Relaxed crystal structures

ZnTiSb2O6 (R3), relaxed in r2SCAN+rVV10:
{"group": "R3", "cell": {"a": 5.081, "c": 20.172}, "sites": [["Sb", "3a", 0, 0, 0.111], ["Sb", "3a", 0, 0, 0.9056], ["Ti", "3a", 0, 0, 0.3416], ["Zn", "3a", 0, 0, 0.675], ["O", "9b", 0.9954, 0.3154, 0.2865], ["O", "9b", 0.995, 0.6804, 0.3966]]}

Bi2HgTiO6 (R3), relaxed in r2SCAN+rVV10:
{"group": "R3", "cell": {"a": 5.822, "c": 14.246}, "sites": [["Bi", "3a", 0, 0, 0.015], ["Bi", "3a", 0, 0, 0.5222], ["Ti", "3a", 0, 0, 0.2357], ["Hg", "3a", 0, 0, 0.7647], ["O", "9b", 0.4067, 0.988, 0.9583], ["O", "9b", 0.9307, 0.5829, 0.4634]]}

Pb3TiO6 (R3), relaxed in r2SCAN+rVV10:
{"group": "R3", "cell": {"a": 5.788, "c": 14.069}, "sites": [["Pb", "3a", 0, 0, 0], ["Pb", "3a", 0, 0, 0.4934], ["Ti", "3a", 0, 0, 0.2348], ["Pb", "3a", 0, 0, 0.7333], ["O", "9b", 0.4497, 0.9927, 0.966], ["O", "9b", 0.9659, 0.5446, 0.4694]]}

Bi2MgTiO6 (I4mm), relaxed in r2SCAN+rVV10:
{"group": "I4mm", "cell": {"a": 5.313, "c": 9.15}, "sites": [["Bi", "4b", 0, 0.5, 0], ["Ti", "2a", 0, 0, 0.3015], ["Mg", "2a", 0, 0, 0.7736], ["O", "2a", 0, 0, 0.107], ["O", "2a", 0, 0, 0.564], ["O", "8c", 0.2508, 0.2508, 0.3527]]}
